Relaxed structures from a DFT study of the D023 Al3Zr(114) / 7.7 Cl atoms per nm² / D023 Al3Zr(114) junction

They can include metastable forms and reference structures, such as a clean host or a free molecule. Learned potentials proposed many of the starting structures, and made any amorphous part.

The stack (Al123Cl9Zr41), relaxed in r2SCAN under constraints:
173
Lattice="10.6865 0 0 2.9968 10.9143 0 0 0 39" pbc="T T F"
Zr 3.944 4.786 6.5
Zr 5.442 10.243 6.5
Al 5.217 0.035 6.559
Zr 7.989 0.741 6.619
Al 10.935 1.399 6.559
Al 3.1 2.083 6.564
Al 5.966 2.763 6.559
Al 8.832 3.443 6.555
Al 11.684 4.128 6.559
Al 6.716 5.492 6.559
Zr 9.487 6.198 6.619
Al 12.433 6.856 6.559
Al 4.599 7.54 6.564
Al 7.465 8.22 6.559
Al 10.331 8.901 6.555
Al 13.183 9.585 6.559
Al 9.581 0.303 8.919
Al 1.747 0.987 8.924
Zr 4.693 1.646 8.865
Al 7.465 2.352 8.924
Al 2.496 3.716 8.924
Al 5.348 4.4 8.929
Al 8.214 5.08 8.924
Al 11.08 5.761 8.919
Al 3.245 6.445 8.924
Zr 6.191 7.103 8.865
Al 8.963 7.809 8.924
Al 3.994 9.173 8.924
Al 6.846 9.857 8.929
Al 9.712 10.538 8.924
Zr 10.237 3.058 8.983
Zr 11.735 8.515 8.983
Zr 6.969 3.953 11.222
Zr 8.457 9.415 11.209
Al 3.245 0.584 11.277
Al 6.083 1.266 11.303
Al 8.99 1.946 11.308
Al 1.147 2.623 11.289
Al 3.991 3.303 11.271
Al 9.734 4.656 11.308
Al 4.752 6.031 11.276
Al 7.584 6.718 11.318
Al 10.48 7.39 11.292
Al 2.643 8.079 11.255
Al 5.495 8.764 11.274
Al 11.228 10.122 11.291
Zr 1.796 5.37 11.376
Zr 3.302 10.84 11.362
Al 4.712 0.167 13.608
Zr 7.7 0.827 13.598
Al 5.451 2.925 13.593
Al 6.249 5.613 13.636
Zr 9.217 6.277 13.617
Zr 4.054 7.691 13.645
Al 7.003 8.364 13.641
Al 9.863 9.021 13.624
Al 12.741 9.697 13.649
Al 10.499 1.524 13.717
Zr 2.566 2.236 13.746
Al 8.404 3.575 13.698
Al 11.248 4.256 13.727
Al 3.384 4.951 13.684
Al 11.994 6.96 13.686
Al 4.861 10.395 13.679
Al 9.205 10.625 15.83
Al 6.947 2.562 15.877
Al 7.733 5.248 15.949
Al 5.664 7.258 15.886
Zr 11.416 8.579 15.94
Al 9.284 0.322 15.954
Al 8.469 7.88 16.045
Al 1.321 1.036 16.101
Al 4.31 1.76 16.064
Zr 10.037 3.133 16.11
Al 2.118 3.904 16.121
Zr 4.879 4.597 16.114
Al 2.797 6.574 16.107
Al 3.546 9.292 16.095
Zr 6.344 9.951 16.102
Al 10.675 5.875 16.182
Cl 8.232 2.1 17.813
Zr 6.553 7.055 18.475
Cl 11.2 8.822 18.501
Al 9.518 7.229 18.56
Al 0.629 2.131 18.653
Cl 6.55 9.678 18.706
Cl 5.54 4.645 18.755
Al 10.571 4.71 18.75
Cl 2.836 2.106 19.04
Cl 10.662 0.028 19.059
Cl 1.976 5.544 19.082
Cl 4.118 7.73 19.274
Cl 6.133 0.442 19.496
Al 8.931 5.349 21.038
Al 10.933 3.245 21.283
Zr 6.201 4.624 21.344
Zr 7.71 10.033 21.256
Al 10.534 10.74 21.349
Al 8.24 2.595 21.366
Al 9.741 8.039 21.37
Al 2.532 1.214 21.538
Zr 11.764 5.963 21.505
Al 4.034 6.711 21.488
Al 6.834 7.342 21.462
Al 12.411 8.733 21.497
Zr 10.299 0.533 21.584
Al 5.174 1.974 21.565
Al 3.37 4.023 21.693
Al 4.873 9.48 21.7
Zr 6.977 1.438 23.746
Zr 8.488 6.875 23.717
Al 9.732 2.173 23.8
Al 7.644 4.183 23.784
Al 10.465 4.864 23.752
Al 5.564 6.246 23.816
Al 11.232 7.61 23.804
Al 9.149 9.646 23.758
Al 11.997 10.347 23.842
Al 1.16 0.139 23.896
Al 4.052 0.76 23.855
Zr 1.847 2.882 23.855
Al 4.839 3.539 23.909
Al 2.625 5.598 23.866
Zr 3.356 8.332 23.859
Al 6.356 8.966 23.882
Zr 9.248 3.772 26.092
Zr 10.733 9.225 26.11
Al 5.557 0.382 26.191
Al 8.395 1.066 26.207
Al 0.57 1.753 26.184
Al 3.455 2.429 26.184
Al 6.308 3.112 26.203
Al 1.317 4.487 26.174
Al 7.051 5.841 26.183
Al 9.891 6.525 26.194
Al 2.066 7.213 26.182
Al 4.954 7.883 26.177
Al 7.808 8.567 26.199
Al 2.818 9.937 26.186
Zr 4.09 5.188 26.267
Zr 5.598 10.645 26.279
Zr 10.005 0.629 28.493
Al 5.705 4.744 28.548
Zr 11.503 6.086 28.493
Al 7.204 10.201 28.548
Al 2.09 1.335 28.552
Zr 4.862 2.041 28.612
Al 7.808 2.699 28.552
Al 10.66 3.383 28.557
Al 2.84 4.063 28.552
Al 8.557 5.428 28.552
Al 3.589 6.792 28.552
Zr 6.361 7.498 28.612
Al 9.307 8.156 28.552
Al 12.159 8.84 28.557
Al 4.338 9.521 28.552
Al 10.056 10.885 28.552
Al 0.723 0.243 30.922
Al 3.589 0.923 30.917
Al 6.455 1.604 30.912
Al 9.307 2.288 30.917
Zr 1.566 2.946 30.858
Al 4.338 3.652 30.917
Al 10.056 5.016 30.917
Al 2.221 5.7 30.922
Al 5.087 6.38 30.917
Al 7.953 7.061 30.912
Al 10.805 7.745 30.917
Zr 3.065 8.403 30.858
Al 5.836 9.109 30.917
Al 11.554 10.473 30.917
Zr 7.11 4.358 30.976
Zr 8.608 9.815 30.976

The stack (Al123Cl9Zr41), relaxed in r2SCAN under constraints:
173
Lattice="10.6865 0 0 2.9968 10.9143 0 0 0 39" pbc="T T F"
Zr 3.944 4.786 6.5
Zr 5.442 10.243 6.5
Al 5.217 0.035 6.559
Zr 7.989 0.741 6.619
Al 10.935 1.399 6.559
Al 3.1 2.083 6.564
Al 5.966 2.763 6.559
Al 8.832 3.443 6.555
Al 11.684 4.128 6.559
Al 6.716 5.492 6.559
Zr 9.487 6.198 6.619
Al 12.433 6.856 6.559
Al 4.599 7.54 6.564
Al 7.465 8.22 6.559
Al 10.331 8.901 6.555
Al 13.183 9.585 6.559
Al 9.581 0.303 8.919
Al 1.747 0.987 8.924
Zr 4.693 1.646 8.865
Al 7.465 2.352 8.924
Al 2.496 3.716 8.924
Al 5.348 4.4 8.929
Al 8.214 5.08 8.924
Al 11.08 5.761 8.919
Al 3.245 6.445 8.924
Zr 6.191 7.103 8.865
Al 8.963 7.809 8.924
Al 3.994 9.173 8.924
Al 6.846 9.857 8.929
Al 9.712 10.538 8.924
Zr 10.237 3.058 8.983
Zr 11.735 8.515 8.983
Zr 6.964 3.955 11.201
Zr 8.455 9.416 11.197
Al 3.248 0.574 11.293
Al 6.085 1.264 11.295
Al 8.993 1.932 11.287
Al 1.175 2.611 11.29
Al 3.995 3.302 11.291
Al 9.739 4.661 11.286
Al 4.748 6.032 11.28
Al 7.591 6.718 11.286
Al 10.489 7.393 11.287
Al 2.665 8.075 11.282
Al 5.497 8.761 11.288
Al 11.237 10.119 11.285
Zr 1.807 5.369 11.39
Zr 3.317 10.833 11.391
Al 4.718 0.164 13.63
Zr 7.703 0.821 13.562
Al 5.48 2.89 13.636
Al 8.414 3.563 13.6
Al 6.243 5.603 13.577
Zr 9.226 6.266 13.566
Al 6.995 8.362 13.615
Al 9.889 9.019 13.583
Al 10.502 1.502 13.715
Al 11.268 4.266 13.732
Al 3.42 4.945 13.691
Al 12.01 6.969 13.7
Al 12.743 9.713 13.671
Al 4.915 10.393 13.74
Zr 2.569 2.244 13.786
Zr 4.089 7.689 13.752
Al 7 2.491 15.847
Al 7.747 5.176 15.798
Al 8.536 7.962 15.83
Al 9.218 10.637 15.803
Zr 11.405 8.619 15.922
Zr 9.924 3.155 15.976
Al 5.895 7.174 16
Al 9.191 0.417 16.091
Zr 4.867 4.513 16.139
Al 2.789 6.569 16.12
Al 3.483 9.322 16.121
Al 1.256 1.051 16.2
Al 4.162 1.812 16.162
Al 2.067 3.897 16.238
Al 10.739 5.889 16.252
Zr 6.355 10.003 16.257
Cl 5.257 8.374 17.997
Al 2.205 2.1 18.511
Cl 9.288 3.432 18.477
Cl 10.947 8.864 18.505
Cl 5.521 4.639 18.634
Cl 7.481 10.518 18.696
Al 11.367 4.252 18.811
Cl 7.333 1.214 19.04
Zr 5.07 2.169 19.023
Al 10.444 6.749 19.008
Cl 8.215 6.922 18.987
Cl 2.825 6.843 19.475
Cl 3.001 10.233 19.572
Zr 2.09 2.983 21.346
Al 9.997 2.308 21.4
Al 10.748 5.033 21.391
Al 1.595 0.205 21.47
Al 3.139 5.615 21.522
Zr 3.548 8.431 21.455
Al 9.416 9.744 21.546
Al 12.161 10.446 21.471
Zr 7.147 1.569 21.619
Al 5.014 3.607 21.647
Al 7.996 4.277 21.552
Zr 8.645 7.027 21.63
Al 11.38 7.828 21.603
Al 4.274 0.953 21.653
Al 6.462 9.077 21.713
Al 5.76 6.421 21.775
Zr 10.507 0.648 23.796
Al 11.334 3.361 23.827
Zr 12.018 6.118 23.803
Al 2.735 1.341 23.926
Al 8.498 2.682 23.89
Al 3.492 4.034 23.938
Al 9.245 5.401 23.892
Al 9.963 8.141 23.934
Al 12.854 8.822 23.922
Al 10.717 10.872 23.922
Al 5.591 2.012 23.951
Zr 6.457 4.706 24.024
Al 4.232 6.779 23.983
Al 7.121 7.462 23.987
Al 4.979 9.497 23.968
Zr 7.928 10.177 24.02
Zr 9.745 3.806 26.196
Zr 11.237 9.267 26.216
Al 6.225 0.376 26.293
Al 9.097 1.052 26.295
Al 1.238 1.741 26.281
Al 6.983 3.087 26.286
Al 1.992 4.466 26.279
Al 4.837 5.152 26.292
Al 7.737 5.828 26.294
Al 10.599 6.503 26.301
Al 2.737 7.192 26.303
Al 8.473 8.559 26.304
Al 3.488 9.93 26.298
Al 6.325 10.613 26.289
Zr 4.195 2.394 26.362
Zr 5.701 7.851 26.39
Zr 7.479 1.495 28.599
Zr 8.978 6.952 28.599
Zr 1.936 0.083 28.718
Al 4.708 0.789 28.659
Al 10.425 2.153 28.659
Al 2.591 2.837 28.654
Al 5.457 3.517 28.659
Al 8.323 4.197 28.664
Al 11.175 4.881 28.659
Zr 3.434 5.54 28.718
Al 6.206 6.246 28.659
Al 11.924 7.61 28.659
Al 4.089 8.294 28.654
Al 6.955 8.974 28.659
Al 9.821 9.655 28.664
Al 12.673 10.339 28.659
Al 0.343 0.52 31.019
Al 3.209 1.2 31.024
Al 6.075 1.88 31.028
Al 8.927 2.564 31.024
Al 3.958 3.929 31.024
Zr 6.73 4.635 30.964
Al 9.676 5.293 31.024
Al 1.842 5.977 31.019
Al 4.708 6.657 31.024
Al 7.573 7.337 31.028
Al 10.425 8.021 31.024
Al 5.457 9.386 31.024
Zr 8.229 10.092 30.964
Al 11.175 10.75 31.024
Zr 1.186 3.223 31.083
Zr 2.685 8.68 31.083

The stack (Al120Cl9Zr40), relaxed in r2SCAN under constraints:
169
Lattice="10.6865 0 0 2.9968 10.9143 0 0 0 39" pbc="T T F"
Zr 3.944 4.786 6.5
Zr 5.442 10.243 6.5
Al 5.217 0.035 6.559
Zr 7.989 0.741 6.619
Al 10.935 1.399 6.559
Al 3.1 2.083 6.564
Al 5.966 2.763 6.559
Al 8.832 3.443 6.555
Al 11.684 4.128 6.559
Al 6.716 5.492 6.559
Zr 9.487 6.198 6.619
Al 12.433 6.856 6.559
Al 4.599 7.54 6.564
Al 7.465 8.22 6.559
Al 10.331 8.901 6.555
Al 13.183 9.585 6.559
Al 9.581 0.303 8.919
Al 1.747 0.987 8.924
Zr 4.693 1.646 8.865
Al 7.465 2.352 8.924
Al 2.496 3.716 8.924
Al 5.348 4.4 8.929
Al 8.214 5.08 8.924
Al 11.08 5.761 8.919
Al 3.245 6.445 8.924
Zr 6.191 7.103 8.865
Al 8.963 7.809 8.924
Al 3.994 9.173 8.924
Al 6.846 9.857 8.929
Al 9.712 10.538 8.924
Zr 10.237 3.058 8.983
Zr 11.735 8.515 8.983
Zr 6.959 3.958 11.202
Zr 8.462 9.417 11.215
Al 3.239 0.578 11.277
Al 6.09 1.259 11.285
Al 8.987 1.934 11.293
Al 1.158 2.613 11.285
Al 3.992 3.298 11.284
Al 9.736 4.661 11.289
Al 4.744 6.037 11.288
Al 7.589 6.721 11.285
Al 10.489 7.392 11.292
Al 2.653 8.072 11.286
Al 5.489 8.76 11.287
Al 11.236 10.107 11.302
Zr 1.813 5.371 11.393
Zr 3.3 10.826 11.375
Al 4.713 0.145 13.557
Zr 7.696 0.809 13.582
Al 5.509 2.916 13.591
Al 8.372 3.565 13.613
Al 6.248 5.59 13.598
Zr 9.208 6.273 13.561
Al 7.007 8.368 13.597
Al 9.904 9.008 13.639
Al 10.488 1.518 13.687
Al 11.219 4.24 13.68
Al 3.4 4.932 13.718
Al 11.977 6.999 13.692
Al 12.745 9.712 13.737
Al 4.852 10.397 13.722
Zr 2.573 2.224 13.774
Zr 4.083 7.676 13.758
Al 9.205 10.616 15.84
Al 4.459 1.704 15.902
Al 7.04 2.528 15.864
Al 7.765 5.155 15.892
Al 5.957 7.161 15.92
Al 8.525 7.943 15.872
Al 9.254 0.439 16.049
Zr 9.914 3.147 15.989
Al 1.239 1.052 16.114
Al 1.975 3.872 16.142
Zr 4.802 4.539 16.128
Al 10.699 5.838 16.094
Al 2.746 6.574 16.099
Zr 11.395 8.586 16.1
Al 3.533 9.339 16.133
Zr 6.363 9.988 16.169
Cl 10.715 10.538 17.825
Cl 3.311 3.295 17.999
Cl 4.225 6.397 17.97
Cl 10.113 3.078 18.707
Cl 11.429 7.42 18.713
Cl 6.822 9.965 18.655
Cl 3.051 9.698 19.28
Cl 6.188 2.575 19.498
Cl 7.069 5.746 19.514
Zr 12.139 8.483 21.088
Al 2.059 1.09 21.234
Zr 10.625 3.048 21.207
Al 2.75 3.74 21.177
Al 3.541 6.467 21.245
Al 4.297 9.165 21.167
Al 4.735 1.7 21.299
Zr 5.575 4.44 21.342
Al 6.248 7.24 21.278
Al 9.507 0.411 21.447
Al 11.074 5.859 21.395
Zr 7.046 9.912 21.394
Al 7.78 2.416 21.526
Al 8.531 5.06 21.523
Al 9.196 7.898 21.509
Al 9.914 10.526 21.468
Al 1.444 2.641 23.635
Al 4.222 3.33 23.64
Zr 2.213 5.364 23.617
Al 4.974 6.077 23.647
Al 2.894 8.111 23.592
Zr 3.719 10.817 23.565
Al 3.489 0.611 23.679
Al 7.06 4.034 23.728
Al 10.738 7.442 23.737
Al 5.753 8.819 23.693
Al 11.465 10.12 23.743
Zr 6.283 1.326 23.764
Al 9.275 1.983 23.791
Al 10.014 4.671 23.786
Zr 7.757 6.765 23.766
Al 8.592 9.482 23.753
Zr 2.992 2.222 25.982
Zr 4.477 7.681 25.96
Al 4.995 0.197 26.06
Al 7.891 0.874 26.066
Al 10.743 1.555 26.075
Al 5.744 2.932 26.061
Zr 8.515 3.635 26.141
Al 11.496 4.292 26.078
Al 3.644 4.976 26.067
Al 6.488 5.66 26.063
Al 9.388 6.329 26.063
Al 12.233 7.013 26.062
Al 7.242 8.388 26.064
Zr 10.026 9.089 26.147
Al 12.987 9.747 26.061
Al 5.136 10.433 26.061
Al 1.548 1.149 28.429
Al 4.4 1.833 28.434
Al 7.266 2.513 28.429
Al 10.132 3.194 28.424
Al 2.297 3.878 28.429
Zr 5.243 4.536 28.37
Al 8.015 5.242 28.429
Al 3.046 6.606 28.429
Al 5.898 7.29 28.434
Al 8.764 7.971 28.429
Al 11.63 8.651 28.424
Al 3.795 9.335 28.429
Zr 6.741 9.993 28.37
Al 9.513 10.699 28.429
Zr 9.288 0.491 28.488
Zr 10.787 5.948 28.488
Zr 5.992 1.396 30.734
Zr 7.491 6.853 30.734
Al 0.194 0.054 30.789
Al 3.046 0.738 30.794
Al 8.764 2.102 30.794
Al 3.795 3.466 30.794
Al 6.647 4.15 30.798
Al 9.513 4.831 30.794
Al 1.693 5.511 30.789
Al 4.545 6.195 30.794
Al 10.263 7.559 30.794
Al 5.294 8.923 30.794
Al 8.146 9.607 30.798
Al 11.012 10.288 30.794
Zr 0.849 2.808 30.853
Zr 2.348 8.265 30.853

The stack (Al120Cl9Zr40), relaxed in r2SCAN under constraints:
169
Lattice="10.6865 0 0 2.9968 10.9143 0 0 0 39" pbc="T T F"
Zr 3.944 4.786 6.5
Zr 5.442 10.243 6.5
Al 5.217 0.035 6.559
Zr 7.989 0.741 6.619
Al 10.935 1.399 6.559
Al 3.1 2.083 6.564
Al 5.966 2.763 6.559
Al 8.832 3.443 6.555
Al 11.684 4.128 6.559
Al 6.716 5.492 6.559
Zr 9.487 6.198 6.619
Al 12.433 6.856 6.559
Al 4.599 7.54 6.564
Al 7.465 8.22 6.559
Al 10.331 8.901 6.555
Al 13.183 9.585 6.559
Al 9.581 0.303 8.919
Al 1.747 0.987 8.924
Zr 4.693 1.646 8.865
Al 7.465 2.352 8.924
Al 2.496 3.716 8.924
Al 5.348 4.4 8.929
Al 8.214 5.08 8.924
Al 11.08 5.761 8.919
Al 3.245 6.445 8.924
Zr 6.191 7.103 8.865
Al 8.963 7.809 8.924
Al 3.994 9.173 8.924
Al 6.846 9.857 8.929
Al 9.712 10.538 8.924
Zr 10.237 3.058 8.983
Zr 11.735 8.515 8.983
Zr 6.965 3.956 11.214
Zr 8.453 9.418 11.201
Al 3.243 0.582 11.287
Al 6.094 1.265 11.284
Al 8.997 1.939 11.3
Al 1.152 2.62 11.287
Al 3.985 3.306 11.273
Al 9.739 4.659 11.294
Al 4.74 6.037 11.284
Al 7.585 6.72 11.28
Al 10.491 7.397 11.288
Al 2.662 8.073 11.287
Al 5.486 8.765 11.294
Al 11.235 10.123 11.285
Zr 1.805 5.372 11.376
Zr 3.312 10.829 11.393
Zr 9.192 6.282 13.543
Al 4.732 0.155 13.591
Zr 7.718 0.826 13.58
Al 5.474 2.921 13.558
Al 8.431 3.567 13.64
Al 6.235 5.595 13.588
Al 7.01 8.393 13.603
Al 9.888 9.025 13.589
Al 10.504 1.535 13.733
Zr 2.585 2.236 13.725
Al 11.245 4.265 13.73
Al 3.362 4.952 13.715
Al 11.984 6.969 13.691
Al 12.722 9.688 13.657
Zr 4.071 7.689 13.789
Al 4.882 10.403 13.769
Al 6.973 2.543 15.828
Al 7.775 5.176 15.843
Al 9.253 10.612 15.797
Al 4.415 1.734 15.918
Al 6.006 7.168 15.878
Al 8.57 7.97 15.893
Al 9.265 0.364 16.04
Zr 11.404 8.622 15.963
Al 1.277 1.133 16.12
Zr 9.92 3.193 16.124
Al 2.058 3.883 16.132
Al 10.698 5.917 16.063
Al 2.71 6.534 16.149
Zr 4.857 4.543 16.158
Al 3.487 9.339 16.173
Zr 6.353 10.022 16.253
Cl 8.302 1.786 17.785
Cl 4.756 8.829 18.045
Cl 5.312 4.375 18.628
Cl 11.238 9.115 18.635
Cl 4.207 0.006 18.669
Cl 10.341 4.138 18.698
Cl 0.654 1.042 19.237
Cl 2.316 6.512 19.197
Cl 7.651 7.732 19.467
Zr 10.564 2.856 21.04
Zr 12.052 8.283 21.005
Al 3.498 6.27 21.127
Al 1.955 0.816 21.161
Al 4.703 1.544 21.214
Al 2.713 3.472 21.23
Al 6.132 6.945 21.229
Al 4.202 8.978 21.204
Zr 7.013 9.718 21.194
Zr 5.482 4.226 21.332
Al 9.4 0.219 21.411
Al 7.588 2.216 21.373
Al 10.893 5.671 21.425
Al 9.193 7.688 21.439
Al 9.859 10.324 21.437
Al 8.317 4.841 21.459
Al 1.311 2.447 23.541
Zr 2.138 5.159 23.507
Al 2.835 7.902 23.517
Zr 3.628 10.616 23.529
Al 3.421 0.392 23.589
Al 4.154 3.118 23.604
Al 4.917 5.833 23.628
Al 5.655 8.59 23.561
Zr 6.198 1.092 23.733
Al 9.146 1.793 23.679
Al 7.01 3.805 23.69
Al 9.891 4.456 23.7
Zr 7.694 6.564 23.703
Al 10.68 7.231 23.729
Al 8.482 9.282 23.656
Al 11.394 9.907 23.691
Zr 2.893 1.994 25.898
Zr 4.398 7.456 25.895
Al 7.808 0.647 26.003
Al 10.654 1.332 25.992
Al 5.656 2.709 25.997
Al 11.405 4.066 25.999
Al 3.547 4.753 26
Al 6.411 5.438 25.997
Al 9.301 6.11 26.004
Al 12.159 6.787 26.002
Al 7.155 8.175 25.984
Al 12.906 9.519 25.992
Al 5.051 10.21 25.997
Al 7.903 10.89 25.992
Zr 8.442 3.41 26.078
Zr 9.935 8.865 26.067
Zr 5.159 4.307 28.299
Zr 6.658 9.764 28.299
Zr 9.204 0.262 28.418
Al 1.464 0.92 28.359
Al 4.316 1.604 28.363
Al 7.182 2.284 28.359
Al 10.048 2.965 28.354
Al 2.213 3.649 28.359
Al 7.931 5.013 28.359
Zr 10.703 5.719 28.418
Al 2.962 6.377 28.359
Al 5.814 7.061 28.363
Al 8.68 7.742 28.359
Al 11.546 8.422 28.354
Al 3.712 9.106 28.359
Al 9.429 10.47 28.359
Al 2.962 0.509 30.723
Zr 5.908 1.167 30.664
Al 8.68 1.873 30.723
Al 3.712 3.237 30.723
Al 6.564 3.921 30.728
Al 9.429 4.602 30.723
Al 1.609 5.282 30.719
Al 4.461 5.966 30.723
Zr 7.407 6.624 30.664
Al 10.179 7.33 30.723
Al 5.21 8.694 30.723
Al 8.062 9.379 30.728
Al 10.928 10.059 30.723
Al 3.107 10.739 30.719
Zr 0.766 2.579 30.783
Zr 2.264 8.036 30.783

The stack (Al120Cl9Zr40), relaxed in r2SCAN under constraints:
169
Lattice="10.6865 0 0 2.9968 10.9143 0 0 0 39" pbc="T T F"
Zr 3.944 4.786 6.5
Zr 5.442 10.243 6.5
Al 5.217 0.035 6.559
Zr 7.989 0.741 6.619
Al 10.935 1.399 6.559
Al 3.1 2.083 6.564
Al 5.966 2.763 6.559
Al 8.832 3.443 6.555
Al 11.684 4.128 6.559
Al 6.716 5.492 6.559
Zr 9.487 6.198 6.619
Al 12.433 6.856 6.559
Al 4.599 7.54 6.564
Al 7.465 8.22 6.559
Al 10.331 8.901 6.555
Al 13.183 9.585 6.559
Al 9.581 0.303 8.919
Al 1.747 0.987 8.924
Zr 4.693 1.646 8.865
Al 7.465 2.352 8.924
Al 2.496 3.716 8.924
Al 5.348 4.4 8.929
Al 8.214 5.08 8.924
Al 11.08 5.761 8.919
Al 3.245 6.445 8.924
Zr 6.191 7.103 8.865
Al 8.963 7.809 8.924
Al 3.994 9.173 8.924
Al 6.846 9.857 8.929
Al 9.712 10.538 8.924
Zr 10.237 3.058 8.983
Zr 11.735 8.515 8.983
Zr 6.963 3.959 11.209
Zr 8.457 9.415 11.205
Al 3.249 0.577 11.291
Al 6.097 1.262 11.298
Al 8.987 1.93 11.298
Al 1.15 2.615 11.285
Al 3.987 3.302 11.276
Al 9.738 4.65 11.298
Al 4.737 6.039 11.271
Al 7.588 6.717 11.28
Al 10.486 7.396 11.29
Al 2.653 8.073 11.288
Al 5.49 8.757 11.284
Al 11.234 10.123 11.298
Zr 1.8 5.369 11.369
Zr 3.313 10.827 11.398
Al 6.207 5.6 13.547
Al 4.754 0.147 13.618
Zr 7.727 0.825 13.617
Al 5.484 2.912 13.578
Al 8.419 3.555 13.626
Zr 9.194 6.267 13.571
Al 7.017 8.382 13.588
Al 9.875 9.03 13.609
Al 10.49 1.532 13.698
Zr 2.582 2.213 13.741
Al 11.256 4.259 13.729
Al 3.345 4.94 13.706
Al 11.983 6.98 13.668
Al 12.722 9.689 13.676
Al 4.916 10.38 13.732
Zr 4.074 7.681 13.775
Al 6.946 2.549 15.815
Al 7.715 5.157 15.83
Al 5.999 7.167 15.867
Al 8.566 7.984 15.862
Zr 11.41 8.595 15.949
Al 9.261 10.623 15.905
Al 4.394 1.745 15.972
Al 10.74 5.892 16.041
Al 1.276 1.114 16.071
Zr 9.901 3.12 16.055
Zr 4.848 4.569 16.103
Al 2.706 6.51 16.091
Al 9.24 0.349 16.206
Al 2.048 3.852 16.154
Al 3.468 9.316 16.158
Zr 6.317 9.995 16.199
Cl 9.159 4.99 17.811
Cl 4.733 8.742 18.008
Cl 2.719 0.909 18.069
Cl 9.509 1.634 18.35
Cl 5.247 5.082 18.618
Cl 11.672 8.53 18.888
Cl 5.761 1.421 19.228
Cl 7.774 9.255 19.166
Cl 12.021 5.174 19.425
Zr 4.178 0.168 21.038
Al 11.941 9.815 21.03
Al 7.026 0.848 21.078
Al 7.789 3.653 21.145
Zr 5.647 5.594 21.133
Al 8.447 6.312 21.082
Al 10.442 4.271 21.195
Zr 11.28 7.044 21.181
Al 9.219 9.05 21.165
Zr 9.771 1.568 21.286
Al 6.102 8.418 21.262
Al 4.231 10.454 21.331
Al 1.929 2.179 21.373
Al 4.497 2.996 21.369
Al 2.78 5.006 21.406
Al 3.55 7.614 21.421
Zr 6.421 2.482 23.461
Al 7.15 5.223 23.53
Al 9.926 5.905 23.507
Zr 7.913 7.951 23.495
Al 10.691 8.632 23.538
Al 8.575 10.698 23.505
Al 8.46 0.475 23.56
Al 0.62 1.134 23.627
Al 3.478 1.782 23.648
Al 9.199 3.183 23.568
Al 2.076 6.608 23.61
Zr 2.768 9.339 23.619
Al 5.741 10.016 23.618
Zr 1.301 3.896 23.664
Al 4.288 4.564 23.689
Al 5.011 7.252 23.658
Zr 10.179 10.251 25.838
Al 9.948 0.04 25.938
Al 7.842 2.09 25.948
Al 10.696 2.768 25.946
Zr 8.695 4.794 25.867
Al 11.444 5.513 25.938
Al 12.194 8.234 25.938
Al 4.398 8.901 25.938
Al 7.246 9.587 25.945
Zr 2.039 0.748 26.031
Al 5.006 1.407 25.952
Al 2.907 3.447 25.956
Al 5.758 4.124 25.965
Zr 3.532 6.204 26.027
Al 6.508 6.862 25.96
Al 9.345 7.549 25.951
Al 3.649 0.306 28.307
Al 6.501 0.99 28.312
Zr 9.447 1.648 28.252
Al 1.532 2.354 28.312
Al 7.25 3.719 28.312
Al 10.102 4.403 28.317
Al 2.282 5.083 28.312
Al 5.147 5.763 28.307
Al 7.999 6.447 28.312
Zr 10.945 7.105 28.252
Al 3.031 7.811 28.312
Al 8.749 9.176 28.312
Al 11.601 9.86 28.317
Al 3.78 10.54 28.312
Zr 4.304 3.06 28.371
Zr 5.803 8.518 28.371
Zr 11.695 3.965 30.617
Zr 13.193 9.423 30.617
Al 7.999 0.579 30.677
Al 10.851 1.263 30.681
Al 3.031 1.943 30.677
Al 5.897 2.623 30.672
Al 8.749 3.307 30.677
Al 3.78 4.671 30.677
Zr 6.552 5.378 30.736
Al 9.498 6.036 30.677
Al 12.35 6.72 30.681
Al 4.529 7.4 30.677
Al 7.395 8.08 30.672
Al 10.247 8.764 30.677
Al 5.278 10.129 30.677
Zr 8.05 10.835 30.736
